Relaxed point defects in MgBe2S3 (Cc)

Each is one defect in a periodic cell, named by the atoms that it adds and removes. Nearby atoms may have rearranged, and its site needn't be the most stable one. Unless it was free, the lattice is the bulk crystal's, which may come from another functional.

Sb in place of one S atom (Be16Mg8S23Sb, charge +1), loosely relaxed in r2SCAN:
48
Lattice="-5.0787 5.4885 5.8917 -5.0787 -5.4885 5.8917 7.4506 5.4885 5.8854" pbc="T T T"
Mg -0.946 -0.956 2.926
S -2.221 1.046 3.466
Sb 0.895 2.273 3.674
Mg -2.002 0.866 5.838
Be -1.905 4.507 5.785
Mg -5.004 -4.488 5.904
Be -5.093 -0.912 5.931
S 0.476 1.113 5.92
Be 4.412 4.625 5.939
Be 1.406 3 6.059
S 0.094 4.466 6.493
S -3.102 -1.189 6.63
S -3.045 2.878 6.585
S 3.324 3.012 6.749
Be -6.366 -2.691 8.7
Be -2.953 2.69 8.708
Be -2.705 6.143 8.653
Be -6.083 0.917 8.808
Be 3.271 6.367 8.791
Be 3.375 2.869 8.884
Mg 0.246 4.485 8.877
Mg -2.875 -0.837 9.028
Be 0.243 0.93 9.325
S -4.097 1.13 9.441
S 2.227 1.136 9.36
S -0.801 6.587 9.355
S -3.68 4.45 9.462
S -6.988 -0.878 9.567
S -0.96 2.512 9.578
S -7.181 2.572 9.635
S 2.192 8.016 9.578
S -0.586 -0.892 9.676
S 2.492 4.588 9.681
Be -3.78 4.59 11.542
Be -0.835 2.685 11.744
Mg -0.743 6.483 11.747
Be 2.375 8.151 11.732
Mg -3.953 1.094 11.828
Be -7.018 2.689 11.774
S -1.868 4.414 12.302
S 1.347 9.898 12.33
S -7.772 0.823 12.465
S -1.657 0.894 12.54
S 1.154 2.935 12.471
S -5.028 3.13 12.527
S 1.521 6.39 12.569
Be -4.835 2.829 14.669
Mg -1.808 4.518 14.693

Sb in place of one S atom (Be16Mg8S23Sb, charge +3), loosely relaxed in r2SCAN:
48
Lattice="-5.0787 5.4885 5.8917 -5.0787 -5.4885 5.8917 7.4506 5.4885 5.8854" pbc="T T T"
Mg -0.881 -1.089 2.845
S -1.624 1.24 3.436
Sb 0.772 1.977 3.802
Be -1.924 4.475 5.83
Mg -5.018 -4.521 5.871
Be -5.041 -0.829 5.89
Mg -1.918 0.871 5.866
Be 4.401 4.598 5.915
S 0.58 1.028 6.088
Be 1.321 2.932 6.407
S -3.061 -1.172 6.534
S -3.047 2.837 6.573
S 0.07 4.463 6.568
S 3.301 3.022 6.761
Be -6.642 -2.407 8.452
Be -2.779 5.955 8.62
Be -2.936 2.589 8.708
Be 3.005 6.383 8.674
Be -6.083 0.952 8.798
Mg -2.976 -0.929 8.913
Be 3.369 2.877 8.88
Mg 0.165 4.575 8.979
Be 0.205 0.909 9.325
S -4.101 1.052 9.443
S 2.19 1.163 9.35
S -0.988 6.67 9.442
S -3.677 4.314 9.512
S -7.011 -0.821 9.581
S -0.958 2.509 9.58
S -7.202 2.564 9.635
S 2.527 4.661 9.644
S 2.17 7.998 9.575
S -0.678 -0.904 9.658
Be -3.746 4.445 11.601
Be -0.815 2.687 11.715
Be 2.374 8.121 11.733
Mg -3.892 1.04 11.816
Be -7.008 2.656 11.764
Mg -0.769 6.47 11.828
S -1.836 4.365 12.339
S 1.335 9.868 12.268
S 1.224 2.992 12.38
S -7.811 0.794 12.475
S -5.027 3.041 12.547
S -1.566 0.899 12.584
S 1.518 6.395 12.569
Be -4.917 2.832 14.668
Mg -1.88 4.547 14.725

Sb in place of one S atom (Be16Mg8S23Sb, charge +2, atomic moments summing to 0.6 μB), loosely relaxed in r2SCAN:
48
Lattice="-5.0787 5.4885 5.8917 -5.0787 -5.4885 5.8917 7.4506 5.4885 5.8854" pbc="T T T"
Mg -0.961 -1.021 2.899
S -2.162 1.032 3.46
Sb 0.938 2.239 3.746
Mg -1.993 0.841 5.848
Be -1.908 4.46 5.806
Mg -5.024 -4.528 5.875
Be -5.082 -0.905 5.925
S 0.513 1.104 5.942
Be 4.408 4.619 5.934
Be 1.375 2.992 6.213
S -3.1 -1.211 6.619
S -3.052 2.846 6.588
S 0.073 4.475 6.55
S 3.319 3.021 6.772
Be -6.504 -2.687 8.604
Be -2.747 6.007 8.575
Be -2.954 2.656 8.708
Be -6.08 0.909 8.802
Be 3.273 6.366 8.78
Be 3.361 2.868 8.899
Mg 0.197 4.548 8.947
Mg -2.87 -0.811 8.991
Be 0.239 0.932 9.325
S 2.226 1.125 9.341
S -0.946 6.659 9.403
S -4.108 1.114 9.457
S -3.708 4.408 9.475
S -6.941 -0.93 9.57
S -7.199 2.537 9.638
S -0.962 2.516 9.576
S 2.17 7.983 9.573
S -0.599 -0.887 9.673
S 2.484 4.607 9.681
Be -3.769 4.537 11.563
Be -0.843 2.663 11.733
Be 2.365 8.123 11.727
Mg -3.937 1.076 11.838
Be -7.018 2.668 11.768
Mg -0.765 6.48 11.802
S -1.859 4.389 12.316
S 1.34 9.867 12.313
S -7.798 0.789 12.438
S 1.173 2.92 12.448
S -1.642 0.885 12.545
S -5.037 3.104 12.534
S 1.513 6.372 12.572
Be -4.869 2.842 14.664
Mg -1.817 4.494 14.713

Sb in place of one S atom (Be16Mg8S23Sb, charge -1), loosely relaxed in r2SCAN:
48
Lattice="-5.0787 5.4885 5.8917 -5.0787 -5.4885 5.8917 7.4506 5.4885 5.8854" pbc="T T T"
Mg -0.946 -0.908 2.95
S -2.175 1.126 3.421
Sb 1.028 2.552 3.653
Mg -1.842 1.04 5.779
Be -1.909 4.557 5.804
Be 4.351 4.57 5.88
Mg -5.04 -4.472 5.984
Be 1.197 2.664 5.995
S -2.995 -1.047 6.337
S 0.056 4.357 6.514
S -3.075 2.94 6.608
S 3.224 2.96 6.72
S 0.363 0.843 6.755
Be -6.222 -2.627 8.691
Mg -2.8 -0.829 8.72
Be -2.782 6.281 8.715
Be -6.042 0.917 8.78
Be -2.957 2.782 8.776
Be 3.378 2.826 8.832
Be 3.306 6.387 8.771
Be 0.268 0.884 8.863
Mg 0.214 4.466 8.869
S -4.046 1.127 9.372
S -0.811 6.555 9.39
S 2.26 1.155 9.463
S -0.568 -0.895 9.641
S -6.971 -0.845 9.567
S -0.956 2.49 9.575
S -7.147 2.564 9.579
S -3.731 4.543 9.591
S 2.496 4.598 9.594
S 2.201 8.023 9.575
Mg -3.935 0.908 11.749
Be -7.01 2.686 11.726
Be -0.81 2.672 11.7
Be -3.86 4.561 11.745
Be 2.409 4.601 11.722
Be 2.364 8.166 11.731
Mg -0.789 6.467 11.766
S -1.871 4.374 12.342
S 1.298 9.883 12.344
S 1.171 2.999 12.444
S -7.793 0.849 12.485
S -1.645 0.879 12.518
S -5.012 2.94 12.532
S 1.52 6.386 12.529
Be -4.872 2.797 14.691
Mg -1.799 4.556 14.732

Sb in place of one S atom (Be32Mg16S47Sb, atomic moments summing to 0.5 μB), relaxed in r2SCAN:
96
Lattice="3.8927 0 -11.7803 -12.5292 0 0.0063 -6.2646 10.9771 0.0032" pbc="T T T"
Mg -2.397 0.959 -11.77
Mg -8.615 0.988 -11.744
S -6.612 4.34 -11.227
S -0.36 4.367 -11.23
S -9.718 9.825 -11.242
S -3.457 9.87 -11.223
S -6.281 0.799 -11.091
S -9.843 2.978 -11.118
S -0.096 0.881 -11.022
S -3.51 2.962 -11.027
S -9.464 6.366 -11.013
S -3.231 6.372 -11.008
S -12.896 8.414 -11.04
S -6.627 8.447 -11.025
Be -6.309 0.708 -8.98
Be -9.817 2.918 -9.013
Be -0.21 0.91 -8.881
Be -3.35 2.793 -8.878
Mg -6.375 4.77 -8.885
Be -9.613 6.41 -8.874
Be -3.315 6.405 -8.866
Be -12.75 8.26 -8.884
Be -6.481 8.337 -8.869
Mg -9.552 9.949 -8.856
Mg -0.269 4.52 -8.846
Mg -3.338 10.023 -8.839
S -4.351 1.041 -8.31
S 1.789 1.132 -8.307
S -1.327 6.597 -8.284
S -7.619 6.683 -8.247
Sb -7.644 2.445 -8.122
S -1.349 2.522 -8.081
S -10.53 4.656 -8.067
S -10.751 8.016 -8.084
S -4.475 8.021 -8.088
S -13.556 10.017 -8.072
S -7.29 10.1 -8.055
S -4.147 4.594 -8.045
Mg -10.56 0.988 -5.907
Mg -4.321 0.969 -5.915
Be -1.189 2.662 -5.926
Be -10.561 4.581 -5.916
Be -4.269 4.584 -5.895
Mg -13.701 6.457 -5.893
Mg -7.452 6.461 -5.859
Be -10.585 8.162 -5.926
Be -4.323 8.166 -5.93
Be -13.666 10.059 -5.92
Be -7.403 10.078 -5.915
Be -7.387 2.749 -5.733
S -8.568 4.411 -5.256
S -2.26 4.372 -5.331
S -11.669 9.86 -5.325
S -5.393 9.876 -5.333
S -8.27 0.888 -5.103
S -2.023 0.886 -5.118
S -11.708 2.957 -5.138
S -5.391 2.969 -5.069
S -11.415 6.381 -5.119
S -5.148 6.379 -5.12
S -14.836 8.445 -5.148
S -8.571 8.465 -5.136
Be -8.389 0.89 -2.963
Be -2.125 0.914 -2.977
Be -11.566 2.811 -2.981
Be -11.52 6.407 -2.987
Be -5.259 6.401 -2.975
Be -14.69 8.286 -3
Be -8.428 8.322 -2.983
Be -5.291 2.822 -2.948
Mg -8.443 4.532 -2.888
Mg -2.148 4.507 -2.946
Mg -11.552 10.012 -2.936
Mg -5.29 10.019 -2.943
S -6.386 1.115 -2.373
S -0.124 1.123 -2.371
S -9.524 6.631 -2.383
S -3.247 6.59 -2.396
S -9.555 2.51 -2.195
S -3.297 2.527 -2.203
S -12.377 4.611 -2.185
S -6.136 4.611 -2.165
S -12.681 8.011 -2.203
S -6.418 8.02 -2.196
S -15.513 10.058 -2.2
S -9.256 10.099 -2.169
Be -3.189 2.666 -0.08
Be -12.516 4.577 -0.052
Be -15.605 10.001 -0.081
Be -9.395 2.632 -0.043
Be -6.25 4.582 -0.03
Mg -15.656 6.431 -0.004
Mg -9.41 6.457 -0.019
Be -12.526 8.142 -0.05
Be -6.279 8.156 -0.04
Be -9.36 10.069 -0.031
